Relaxed crystal structures

Ca6AgIn2 (P42/mnm), relaxed in r2SCAN:
{"group": "P4_2/mnm", "cell": {"a": 10.251, "c": 5.387}, "sites": [["Ca", "4f", 0.3823, 0.3823, 0], ["Ca", "8i", 0.0343, 0.3015, 0], ["Ag", "2a", 0, 0, 0], ["In", "4g", 0.2876, 0.7124, 0]]}

Ca3La3In2 (R-3m), relaxed in r2SCAN:
{"group": "R-3m", "cell": {"a": 7.14, "c": 17.978}, "sites": [["In", "3a", 0, 0, 0], ["In", "3b", 0, 0, 0.5], ["La", "9e", 0.5, 0, 0], ["Ca", "9d", 0.5, 0, 0.5]]}

Ca2Ir3In (R-3m), relaxed in r2SCAN:
{"group": "R-3m", "cell": {"a": 5.496, "c": 13.19}, "sites": [["In", "3a", 0, 0, 0], ["Ir", "9d", 0.5, 0, 0.5], ["Ca", "6c", 0, 0, 0.3796]]}

Ca3Rh5In (P-3m1), relaxed in r2SCAN:
{"group": "P-3m1", "cell": {"a": 5.48, "c": 12.841}, "sites": [["Rh", "1a", 0, 0, 0], ["Rh", "6i", 0.8336, 0.1664, 0.1616], ["Rh", "3f", 0.5, 0, 0.5], ["In", "2d", "1/3", "2/3", 0.6685], ["Ca", "2c", 0, 0, 0.3758], ["Ca", "2d", "1/3", "2/3", 0.0389], ["Ca", "2d", "1/3", "2/3", 0.2845]]}

Ca2Rh3In (P63/mmc), relaxed in r2SCAN:
{"group": "P6_3/mmc", "cell": {"a": 5.592, "c": 8.473}, "sites": [["In", "2a", 0, 0, 0], ["Rh", "6h", 0.823, 0.646, 0.25], ["Ca", "4f", "1/3", "2/3", 0.0708]]}

Ca2InGa (Fm-3m), relaxed in PBEsol:
{"group": "Fm-3m", "cell": {"a": 7.421}, "sites": [["In", "4a", 0, 0, 0], ["Ga", "4b", 0.5, 0.5, 0.5], ["Ca", "8c", 0.25, 0.25, 0.25]]}

Ca2Ir2In (Immm), relaxed in PBEsol:
{"group": "Immm", "cell": {"a": 4.272, "b": 5.798, "c": 8.676}, "sites": [["In", "2a", 0, 0, 0], ["Ir", "4h", 0, 0.2144, 0.5], ["Ca", "4j", 0.5, 0, 0.2959]]}

CaInSn (P63mc), relaxed in r2SCAN:
{"group": "P6_3mc", "cell": {"a": 4.662, "c": 9.464}, "sites": [["Ca", "2a", 0, 0, 0.25], ["In", "2b", "1/3", "2/3", 0.0523], ["Sn", "2b", "1/3", "2/3", 0.4483]]}

NaInSn (P63mc), relaxed in r2SCAN:
{"group": "P6_3mc", "cell": {"a": 4.87, "c": 7.835}, "sites": [["Na", "2a", 0, 0, 0.25], ["In", "2b", "1/3", "2/3", 0.0567], ["Sn", "2b", "1/3", "2/3", 0.445]]}

Ca2Pt3In (R-3m), relaxed in PBEsol:
{"group": "R-3m", "cell": {"a": 5.592, "c": 12.975}, "sites": [["In", "3a", 0, 0, 0], ["Pt", "9d", 0.5, 0, 0.5], ["Ca", "6c", 0, 0, 0.3774]]}

Ca2InPb (Fm-3m), relaxed in r2SCAN:
{"group": "Fm-3m", "cell": {"a": 7.767}, "sites": [["Ca", "8c", 0.25, 0.25, 0.25], ["In", "4a", 0, 0, 0], ["Pb", "4b", 0.5, 0.5, 0.5]]}

CaInSn (P63/mmc), relaxed in PBEsol:
{"group": "P6_3/mmc", "cell": {"a": 4.708, "c": 17.298}, "sites": [["Ca", "2a", 0, 0, 0], ["Ca", "2b", 0, 0, 0.25], ["In", "4f", "1/3", "2/3", 0.1589], ["Sn", "4f", "1/3", "2/3", 0.6036]]}

Ca2TlIn (Fm-3m), relaxed in r2SCAN:
{"group": "Fm-3m", "cell": {"a": 7.703}, "sites": [["In", "4a", 0, 0, 0], ["Tl", "4b", 0.5, 0.5, 0.5], ["Ca", "8c", 0.25, 0.25, 0.25]]}
